Relaxed structures: LaCo2Ga5

Films of LaCo2Ga5 with (010) faces were cut to different thicknesses. Each has the bulk's composition, and bare surfaces. Indices refer to the conventional cell of the ordered crystal (Immm). The in-plane lattice was held at the bulk's, and all atoms relaxed.

The (010) surface of LaCo2Ga5 (Immm), 6.8 Å film, relaxed in r2SCAN:
16
Lattice="4.0101 0 0 0 9.8182 0 0 0 19.0508" pbc="T T F"
Ga 2.005 2.135 6.605
Ga 2.005 7.683 6.605
Ga 0 0 7.394
Co 0 2.219 7.722
Co 0 7.6 7.722
La 2.005 4.909 8.106
Ga 2.005 1.614 9.178
Ga 2.005 8.204 9.178
Ga 0 3.295 9.873
Ga 0 6.524 9.873
La 0 0 10.945
Co 2.005 2.691 11.329
Co 2.005 7.128 11.329
Ga 2.005 4.909 11.656
Ga 0 2.774 12.446
Ga 0 7.045 12.446

The (010) surface of LaCo2Ga5 (Immm), 6.8 Å film, relaxed in PBEsol:
16
Lattice="3.9694 0 0 0 9.6982 0 0 0 19.0508" pbc="T T F"
Ga 1.985 2.132 6.584
Ga 1.985 7.567 6.584
Ga 0 0 7.429
Co 0 2.23 7.733
Co 0 7.469 7.733
La 1.985 4.849 8.135
Ga 1.985 1.567 9.154
Ga 1.985 8.131 9.154
Ga 0 3.282 9.896
Ga 0 6.416 9.896
La 0 0 10.916
Co 1.985 2.619 11.318
Co 1.985 7.079 11.318
Ga 1.985 4.849 11.621
Ga 0 2.717 12.467
Ga 0 6.981 12.467

The (010) surface of LaCo2Ga5 (Immm), 13.7 Å film, relaxed in r2SCAN:
32
Lattice="4.0101 0 0 0 9.8182 0 0 0 25.8812" pbc="T T F"
Ga 2.005 2.119 6.603
Ga 2.005 7.699 6.603
Ga 0 0 7.422
Co 0 2.235 7.715
Co 0 7.584 7.715
La 2.005 4.909 8.039
Ga 2.005 1.442 9.176
Ga 2.005 8.376 9.176
Ga 0 3.195 9.89
Ga 0 6.624 9.89
Co 2.005 2.649 11.227
Ga 2.005 4.909 11.24
Co 2.005 7.169 11.227
La 0 0 11.284
Ga 0 3.307 12.538
Ga 0 6.511 12.538
Ga 2.005 1.602 13.343
Ga 2.005 8.216 13.343
Ga 0 0 14.641
La 2.005 4.909 14.597
Co 0 2.26 14.655
Co 0 7.558 14.655
Ga 2.005 1.714 15.991
Ga 2.005 8.104 15.991
Ga 0 3.467 16.705
Ga 0 6.351 16.705
La 0 0 17.842
Co 2.005 2.674 18.167
Co 2.005 7.144 18.167
Ga 2.005 4.909 18.459
Ga 0 2.79 19.278
Ga 0 7.028 19.278

The (010) surface of LaCo2Ga5 (Immm), 13.7 Å film, relaxed in PBEsol:
32
Lattice="3.9694 0 0 0 9.6982 0 0 0 25.8812" pbc="T T F"
Ga 1.985 2.098 6.574
Ga 1.985 7.6 6.574
Ga 0 0 7.445
Co 0 2.244 7.72
Co 0 7.455 7.72
La 1.985 4.849 8.059
Ga 1.985 1.423 9.162
Ga 1.985 8.275 9.162
Ga 0 3.201 9.899
Ga 0 6.498 9.899
Co 1.985 2.588 11.222
Ga 1.985 4.849 11.247
Co 1.985 7.11 11.222
La 0 0 11.287
Ga 0 3.292 12.545
Ga 0 6.406 12.545
Ga 1.985 1.557 13.336
Ga 1.985 8.141 13.336
Ga 0 0 14.634
La 1.985 4.849 14.594
Co 0 2.261 14.659
Co 0 7.437 14.659
Ga 1.985 1.649 15.982
Ga 1.985 8.05 15.982
Ga 0 3.426 16.719
Ga 0 6.272 16.719
La 0 0 17.822
Co 1.985 2.605 18.161
Co 1.985 7.093 18.161
Ga 1.985 4.849 18.436
Ga 0 2.751 19.307
Ga 0 6.947 19.307

The (010) surface of LaCo2Ga5 (Immm), 17.1 Å film, relaxed in r2SCAN:
40
Lattice="4.0101 0 0 0 9.8182 0 0 0 29.2963" pbc="T T F"
Ga 2.005 2.125 6.591
Ga 2.005 7.694 6.591
Ga 0 0 7.414
Co 0 2.235 7.709
Co 0 7.584 7.709
La 2.005 4.909 8.043
Ga 2.005 1.447 9.167
Ga 2.005 8.372 9.167
Ga 0 3.189 9.888
Ga 0 6.629 9.888
Co 2.005 2.653 11.223
Co 2.005 7.166 11.223
La 0 0 11.262
Ga 2.005 4.909 11.255
Ga 0 3.316 12.536
Ga 0 6.502 12.536
Ga 2.005 1.606 13.33
Ga 2.005 8.212 13.33
Ga 0 0 14.648
Co 0 2.258 14.648
La 2.005 4.909 14.648
Co 0 7.56 14.648
Ga 2.005 1.606 15.967
Ga 2.005 8.212 15.967
Ga 0 3.316 16.761
Ga 0 6.502 16.761
La 0 0 18.035
Ga 2.005 4.909 18.042
Co 2.005 2.653 18.073
Co 2.005 7.166 18.073
Ga 0 3.189 19.409
Ga 0 6.629 19.409
Ga 2.005 1.447 20.129
Ga 2.005 8.372 20.129
La 2.005 4.909 21.254
Co 0 2.235 21.588
Co 0 7.584 21.588
Ga 0 0 21.883
Ga 2.005 2.125 22.706
Ga 2.005 7.694 22.706

The (010) surface of LaCo2Ga5 (Immm), 17.1 Å film, relaxed in PBEsol:
40
Lattice="3.9694 0 0 0 9.6982 0 0 0 29.2963" pbc="T T F"
Ga 1.985 2.104 6.563
Ga 1.985 7.594 6.563
Ga 0 0 7.438
Co 0 2.242 7.715
Co 0 7.456 7.715
La 1.985 4.849 8.062
Ga 1.985 1.429 9.153
Ga 1.985 8.269 9.153
Ga 0 3.2 9.895
Ga 0 6.499 9.895
Co 1.985 2.59 11.221
Co 1.985 7.108 11.221
La 0 0 11.259
Ga 1.985 4.849 11.259
Ga 0 3.295 12.54
Ga 0 6.403 12.54
Ga 1.985 1.557 13.328
Ga 1.985 8.141 13.328
Ga 0 0 14.648
Co 0 2.258 14.648
La 1.985 4.849 14.648
Co 0 7.44 14.648
Ga 1.985 1.557 15.968
Ga 1.985 8.141 15.968
Ga 0 3.295 16.756
Ga 0 6.403 16.756
La 0 0 18.037
Ga 1.985 4.849 18.037
Co 1.985 2.59 18.076
Co 1.985 7.108 18.076
Ga 0 3.2 19.401
Ga 0 6.499 19.401
Ga 1.985 1.429 20.143
Ga 1.985 8.269 20.143
La 1.985 4.849 21.234
Co 0 2.242 21.582
Co 0 7.456 21.582
Ga 0 0 21.859
Ga 1.985 2.104 22.733
Ga 1.985 7.594 22.733
